Relaxed structures from a DFT study of interstitial H near the interface of SiO2 on the polar faces of GaN

They can include metastable forms and reference structures, such as a clean host or a free molecule. Learned potentials proposed many of the starting structures, and made any amorphous part.

A periodic cell (Ga158H13N150O146Si66, charge +1), relaxed in HSE06:
533
Lattice="11.0371 11.4701 0 -11.9201 11.4701 0 0.483 -0.349 25.1699" pbc="T T T"
N -9.167 8.854 0.449
N 2.307 8.864 0.434
N -3.027 7.23 0.504
N -3.455 18.692 0.511
N 4.603 11.129 0.607
N -2.088 4.201 0.692
N 3.229 5.751 0.721
N 0.122 6.496 0.721
N -6.073 8.029 0.69
N 5.418 8.029 0.691
N -6.878 11.122 0.678
N -2.542 15.667 0.701
N -5.672 16.368 0.748
N 5.813 16.362 0.742
N 2.79 17.212 0.717
N -0.32 17.956 0.718
N 1.02 3.483 0.848
N -0.771 9.58 0.825
N -3.768 10.381 0.847
N 7.733 10.374 0.846
N -9.994 11.939 0.831
N -1.202 21.045 0.831
N -1.138 1.204 0.894
N 1.452 11.944 0.852
N -1.607 12.673 0.913
N -4.725 13.406 0.911
N 6.768 13.41 0.896
N -7.814 14.192 0.942
N 0.57 14.949 0.857
N 3.676 14.202 0.966
Ga 4.077 9.367 1.22
Ga -3.46 5.446 1.26
Ga 1.881 7.081 1.27
Ga -1.223 7.751 1.256
Ga -4.281 8.563 1.331
Ga 7.206 8.569 1.328
Ga -7.414 9.333 1.265
Ga -10.443 10.093 1.323
Ga 1.031 10.103 1.319
Ga -3.901 16.923 1.274
Ga 1.441 18.531 1.274
Ga -1.659 19.217 1.26
Ga -2.486 2.445 1.427
Ga 2.768 4.014 1.439
Ga -0.351 4.754 1.365
Ga 5 6.227 1.38
Ga 6.324 11.6 1.389
Ga -8.2 12.37 1.405
Ga 3.283 12.365 1.357
Ga -2.939 13.92 1.448
Ga 2.327 15.472 1.438
Ga -0.796 16.218 1.371
Ga 4.562 17.677 1.374
Ga 0.585 1.714 1.493
Ga -2.021 10.903 1.498
Ga 9.466 10.907 1.492
Ga -5.141 11.606 1.451
Ga 0.126 13.185 1.506
Ga -6.044 14.673 1.527
Ga 5.446 14.666 1.524
N -3.417 5.507 3.248
N 1.9 7.058 3.248
N -1.228 7.787 3.241
N -7.388 9.326 3.24
N 4.093 9.329 3.217
N -1.666 19.255 3.244
N -0.328 4.734 3.317
N -6.49 6.267 3.311
N 4.988 6.269 3.314
N -4.29 8.55 3.279
N 7.193 8.549 3.277
N -10.451 10.082 3.28
N 1.022 10.08 3.278
N 6.314 11.602 3.344
N 3.238 12.37 3.332
N -0.775 16.203 3.323
N -3.861 16.977 3.256
N 1.458 18.525 3.251
N 0.594 1.686 3.41
N -2.519 2.447 3.378
N 2.773 3.988 3.366
N -2.063 10.855 3.417
N 9.423 10.859 3.412
N -5.166 11.602 3.379
N -8.238 12.373 3.352
N 0.141 13.157 3.422
N -2.97 13.919 3.394
N -6.055 14.673 3.434
N 5.431 14.671 3.434
N 2.327 15.457 3.368
Ga 3.217 5.784 3.95
Ga 0.121 6.534 3.903
Ga -2.97 7.269 3.936
Ga -6.061 8.053 3.934
Ga 5.416 8.064 3.924
Ga -9.135 8.82 3.942
Ga 2.35 8.827 3.93
Ga -0.734 9.55 3.947
Ga -0.322 18.001 3.909
Ga -3.412 18.743 3.938
Ga -1.177 21.021 3.947
Ga -1.184 1.182 4.02
Ga 1.003 3.484 3.995
Ga -2.101 4.25 3.958
Ga -5.159 5.005 3.978
Ga -3.836 10.32 3.988
Ga 7.64 10.328 3.97
Ga -6.935 11.086 3.986
Ga 4.547 11.09 3.959
Ga -10.011 11.855 3.979
Ga 1.472 11.856 3.966
Ga -1.631 12.65 4.029
Ga -4.728 13.391 4.025
Ga 6.755 13.381 4.005
Ga -7.835 14.167 4.018
Ga 3.646 14.159 4.001
Ga 0.56 14.953 3.999
Ga -2.545 15.723 3.969
Ga -5.604 16.481 3.984
Ga 2.777 17.248 3.95
N 0.999 3.467 5.923
N -2.106 4.25 5.907
N -5.172 5.008 5.922
N 3.229 5.769 5.892
N 0.127 6.527 5.872
N -2.973 7.282 5.896
N -6.052 8.054 5.899
N 5.427 8.056 5.892
N -9.129 8.832 5.897
N 2.352 8.833 5.889
N -0.731 9.561 5.897
N -3.842 10.326 5.934
N 7.638 10.328 5.921
N -6.934 11.093 5.936
N 4.547 11.094 5.92
N -10.024 11.855 5.923
N 1.454 11.856 5.916
N 6.736 13.391 5.938
N 3.638 14.168 5.948
N 0.556 14.938 5.927
N -2.55 15.721 5.915
N -5.615 16.478 5.926
N 2.788 17.238 5.893
N -0.314 17.997 5.877
N -3.414 18.752 5.897
N -1.171 21.031 5.896
N -1.189 1.169 5.963
N -1.635 12.638 5.971
N -4.747 13.394 5.953
N -7.842 14.17 5.958
Ga -0.331 4.737 6.527
Ga 1.906 7.044 6.502
Ga -1.207 7.795 6.534
Ga -2.06 10.823 6.549
Ga 9.416 10.824 6.542
Ga -2.979 13.929 6.542
Ga 8.5 13.927 6.533
Ga -0.772 16.206 6.532
Ga 1.464 18.51 6.507
Ga -1.65 19.265 6.536
Ga 0.595 1.679 6.567
Ga 2.749 4.002 6.558
Ga -3.424 5.512 6.588
Ga 4.984 6.278 6.57
Ga -4.289 8.548 6.574
Ga 7.189 8.553 6.567
Ga -7.367 9.311 6.58
Ga 4.113 9.316 6.57
Ga 1.017 10.085 6.572
Ga -5.162 11.604 6.574
Ga 6.316 11.604 6.562
Ga -8.27 12.369 6.564
Ga 3.211 12.367 6.551
Ga 0.155 13.147 6.565
Ga -6.062 14.696 6.564
Ga 5.419 14.691 6.551
Ga 2.31 15.468 6.554
Ga -3.867 16.985 6.593
Ga 4.544 17.743 6.572
Ga 0.573 21.554 6.578
N 1.927 7.045 8.428
N 1.485 18.515 8.432
N 0.607 1.669 8.52
N 2.717 4.011 8.495
N -0.338 4.715 8.468
N -3.447 5.509 8.549
N 4.988 6.273 8.531
N -1.216 7.798 8.486
N -4.281 8.555 8.534
N 7.197 8.557 8.53
N -7.352 9.313 8.55
N 4.127 9.315 8.543
N 1.016 10.091 8.545
N -2.043 10.81 8.494
N 9.435 10.811 8.489
N -5.156 11.609 8.525
N 6.323 11.609 8.516
N -8.278 12.372 8.509
N 3.201 12.371 8.5
N 0.165 13.138 8.519
N -2.999 13.925 8.465
N 8.48 13.924 8.458
N -6.077 14.701 8.506
N 5.403 14.699 8.496
N 2.276 15.481 8.492
N -0.781 16.186 8.472
N 4.547 17.741 8.532
N -1.658 19.268 8.488
N 0.573 21.562 8.549
N -3.89 16.98 8.554
Ga 0.158 6.52 8.997
Ga -1.651 12.643 9.012
Ga 9.826 12.643 9.009
Ga -0.285 17.99 9
Ga -2.107 4.221 9.123
Ga 2.333 8.796 9.136
Ga -6.933 11.132 9.123
Ga 4.546 11.133 9.117
Ga -4.756 13.419 9.13
Ga 6.723 13.418 9.123
Ga -7.872 14.2 9.062
Ga 3.609 14.198 9.055
Ga -2.549 15.692 9.128
Ga 1.89 20.264 9.14
Ga 0.974 3.461 9.184
Ga 3.213 5.774 9.174
Ga -2.966 7.281 9.194
Ga -6.017 8.023 9.204
Ga 5.461 8.026 9.201
Ga -0.73 9.542 9.203
Ga -3.804 10.34 9.164
Ga 7.673 10.341 9.16
Ga -10.015 11.865 9.226
Ga 1.466 11.865 9.222
Ga 0.534 14.93 9.182
Ga -5.658 16.458 9.242
Ga 5.823 16.454 9.236
Ga 2.772 17.241 9.174
Ga -3.41 18.754 9.196
Ga -1.174 21.013 9.204
N 0.219 6.519 10.862
N -1.687 12.654 10.886
N 9.791 12.654 10.884
N -7.936 14.229 10.944
N 3.544 14.229 10.937
N -0.223 17.99 10.865
N -2.125 4.205 11.06
N 3.224 5.766 11.095
N 2.372 8.801 11.083
N -3.738 10.369 11.108
N 7.74 10.369 11.107
N -6.947 11.15 11.103
N 4.532 11.151 11.097
N -4.798 13.427 11.076
N 6.681 13.426 11.069
N -2.567 15.676 11.064
N 2.783 17.236 11.095
N 1.93 20.27 11.087
N 0.894 3.43 11.204
N -2.97 7.268 11.169
N -5.996 8.05 11.221
N 5.482 8.051 11.219
N -0.689 9.485 11.239
N 0.453 14.9 11.201
N 5.773 16.425 11.248
N -3.413 18.74 11.173
N -1.132 20.956 11.242
N -9.994 11.875 11.28
N 1.487 11.875 11.277
N -5.708 16.427 11.254
Ga -7.352 9.339 11.462
Ga 4.127 9.342 11.46
Ga -0.379 4.843 11.6
Ga -0.82 16.312 11.601
Ga 0.431 1.574 11.692
Ga -1.132 7.595 11.661
Ga -1.94 10.907 11.668
Ga 9.536 10.908 11.669
Ga -5.123 11.629 11.689
Ga 6.355 11.63 11.688
Ga -8.177 12.517 11.727
Ga 3.304 12.518 11.724
Ga -0.006 13.044 11.689
Ga -2.999 13.884 11.657
Ga 8.478 13.884 11.653
Ga -6.204 14.59 11.718
Ga 5.275 14.588 11.714
Ga -1.575 19.066 11.662
Ga 2.712 4 11.784
Ga -3.461 5.448 11.764
Ga 1.891 7 11.774
Ga 2.273 15.467 11.78
Ga -3.903 16.92 11.768
Ga 1.45 18.469 11.776
Ga -4.208 8.619 11.873
Ga 7.267 8.622 11.877
Ga 1.094 10.032 11.913
Ga 0.651 21.502 11.914
Ga 4.907 6.27 11.958
Ga 4.468 17.736 11.955
O -0.857 6.041 13.052
O -1.297 17.506 13.055
O -0.965 11.797 13.172
O 10.509 11.8 13.172
O -7.052 13.521 13.203
O 4.428 13.523 13.197
H 2.723 3.934 13.314
H 1.672 6.934 13.288
H 2.281 15.4 13.309
H 1.229 18.408 13.29
O -5.275 11.313 13.43
O 6.195 11.315 13.428
O -2.974 13.462 13.419
O 8.501 13.466 13.415
O -3.296 5.302 13.554
O -3.738 16.771 13.557
O -4.07 8.949 13.663
O 7.394 8.952 13.668
O -10.005 9.764 13.659
O 1.466 9.755 13.657
O 4.762 6.393 13.783
O 4.334 17.856 13.78
Si -1.879 5.577 14.241
Si -2.095 12.398 14.24
Si 9.376 12.401 14.239
Si -2.321 17.043 14.243
Si -4.401 10.363 14.382
Si 7.063 10.368 14.388
O -2.982 11.127 14.737
O 8.488 11.129 14.731
Si -6.979 13.888 14.806
Si 4.498 13.886 14.803
Si -9.108 9.481 14.948
O -5.881 15.098 14.885
O 5.601 15.092 14.886
O 2.695 19.532 14.935
O -1.341 4.254 14.971
O 3.113 8.055 14.953
Si 2.358 9.481 14.953
O -7.939 10.619 14.974
O 3.532 10.611 14.971
O -1.79 15.718 14.975
Si 3.908 6.661 15.126
Si 3.474 18.129 15.118
O 2.811 5.462 15.332
O -1.874 6.822 15.277
O -8.427 14.364 15.34
O 3.049 14.374 15.324
O 2.364 16.941 15.312
O -2.313 18.287 15.279
O -0.905 1.678 15.454
O -1.341 13.145 15.457
O 0.968 3.489 15.695
O -5.37 10.237 15.689
O 6.096 10.245 15.696
O -6.505 12.658 15.731
O 4.957 12.655 15.728
O 0.525 14.966 15.694
Si -0.6 3.198 15.935
Si 2.478 4.004 15.938
Si -1.04 14.666 15.936
Si 2.037 15.483 15.927
O -4.118 5.818 16.038
Si -6.733 11.068 15.955
Si 4.725 11.067 15.972
O -4.564 17.294 16.037
Si -5.16 15.772 16.171
Si 6.323 15.764 16.173
O 1.484 9.579 16.297
O 1.069 21.041 16.3
Si -2.975 6.924 16.441
Si -3.416 18.397 16.44
O -6.705 6.758 16.533
O 4.775 6.765 16.535
O -3.317 8.499 16.671
O 8.169 8.5 16.667
O 7.448 14.747 16.713
O -4.037 14.751 16.712
O -1.022 9.87 16.876
O -1.447 21.326 16.855
O -6.309 15.898 17.311
O 5.174 15.894 17.312
O -1.144 3.329 17.473
O 2.608 4.088 17.527
Si -2.499 9.633 17.499
Si 0.458 9.593 17.511
Si 8.996 9.635 17.49
O -7.196 10.79 17.485
O 4.235 10.792 17.488
O -1.59 14.792 17.474
O 2.177 15.579 17.51
Si 0.024 21.045 17.499
O -3.436 10.944 17.701
O 8.086 10.956 17.687
Si 5.258 5.922 17.853
O -2.376 6.453 17.867
Si 4.819 17.386 17.852
O -2.822 17.917 17.866
Si -3.118 14.66 18.047
Si -2.671 3.185 18.052
O 0.504 8.17 18.308
O 0.069 19.621 18.291
O -10.597 10.774 18.529
O 0.871 10.796 18.531
O -4.889 6.413 18.687
O 6.587 6.41 18.693
O -3.384 13.275 18.828
O 8.118 13.273 18.831
Si 2.731 4.862 18.917
O 4.048 5.807 18.914
Si 2.299 16.323 18.916
O 3.612 17.277 18.917
O -2.146 9.201 19.024
O 9.36 9.187 19.009
Si -7.066 11.29 19.003
Si 4.421 11.281 19.017
Si -3.938 11.777 19.002
Si 7.547 11.774 18.994
O -3.129 4.347 19.096
Si -3.356 5.953 19.059
O -3.576 15.814 19.098
Si -3.8 17.423 19.061
O 1.441 5.794 19.203
O 5.96 11.735 19.156
O -7.952 12.631 19.233
O 1.011 17.261 19.204
O -5.529 11.74 19.255
O 3.53 12.614 19.271
Si 0.974 7.295 19.591
Si 0.53 18.754 19.581
O 2.899 3.654 19.971
O 4.001 10.042 20.004
O -7.486 10.08 20.027
Si -10.764 11.319 20.047
O 2.447 15.111 19.953
Si 0.731 11.323 20.061
O 2.256 8.027 20.241
Si -8.829 13.557 20.238
O 1.802 19.515 20.234
O 1.622 1.39 20.254
O 8.125 11.065 20.338
O 1.196 12.854 20.294
Si 2.674 13.555 20.282
O -2.893 6.616 20.45
Si -2.066 10.105 20.368
Si 9.406 10.094 20.355
O -3.36 11.082 20.364
O -0.811 11.107 20.483
O 10.665 11.099 20.479
O -3.331 18.076 20.454
O -0.265 7.136 20.647
O -0.703 18.597 20.638
Si -8.653 9.372 20.931
Si 2.851 9.362 20.934
O 1.647 10.434 21.044
O -9.832 10.468 21.052
Si -1.728 7.363 21.288
Si -2.163 18.825 21.287
O -2.02 8.949 21.478
O -2.453 20.41 21.468
O -7.969 13.582 21.626
O 3.515 13.651 21.656
H -5.533 11.576 21.756
O -6.352 11.541 22.274
O 4.916 11.514 22.346
O 3.235 8.927 22.461
O -8.244 8.97 22.458
O -1.847 6.775 22.819
Si 4.386 12.948 22.799
Si -7.065 12.992 22.776
O -2.265 18.229 22.817
O -5.815 8.988 23.426
O 5.734 8.964 23.415
O 4.905 4.439 23.524
O -0.419 4.63 23.531
O 1.126 7.659 23.521
O -5.863 13.725 23.523
O 4.514 16 23.488
O -0.861 16.056 23.539
O 0.73 19.069 23.497
O -1.624 2.248 23.602
O -3.108 4.404 23.632
O 2.337 5.05 23.57
O -4.521 6.595 23.65
O -2.148 13.698 23.628
O 5.585 13.725 23.571
O -3.552 15.877 23.622
O 1.905 16.478 23.575
O 1.21 1.176 23.727
O 6.988 6.566 23.667
O 0.682 12.663 23.745
O 4.306 6.899 23.796
O -3.201 8.661 23.833
Si 2.291 8.713 23.78
O 8.328 8.652 23.835
O -1.597 10.678 23.823
Ga 5.617 10.706 23.783
O 9.929 10.671 23.832
O -4.171 11.217 23.788
O 7.36 11.233 23.811
O -8.084 12.233 23.829
O 3.805 18.407 23.809
Si 1.87 20.134 23.786
Ga 0.774 5.912 23.932
Si -2.967 7.076 23.94
O -9.868 10.143 23.898
O 1.649 10.211 23.876
O 3.257 12.512 23.947
Ga 0.341 17.335 23.933
Si -3.379 18.541 23.944
Si -1.669 3.783 24.038
Ga -5.894 10.675 23.967
Si -2.128 15.238 24.05
Ga -5.307 15.538 23.976
Ga 6.171 15.474 23.96
Ga -0.563 0.904 24.092
Si 3.783 5.389 24.101
Si -5.764 7.571 24.096
Si 5.75 7.567 24.095
Ga -1.057 12.375 24.113
Si 3.346 16.857 24.092
Si 8.463 10.187 24.249
Si -9.568 11.68 24.248
Si -3.047 10.187 24.254
Si 1.877 11.757 24.265
H 1.512 3.089 24.997
H -0.337 9.348 24.98
H 7.218 13.02 25.042
H 1.065 14.544 25.005
H -0.771 20.819 24.987
H -4.254 13.016 25.058
H -7.241 13.873 25.101
H 4.239 13.866 25.121
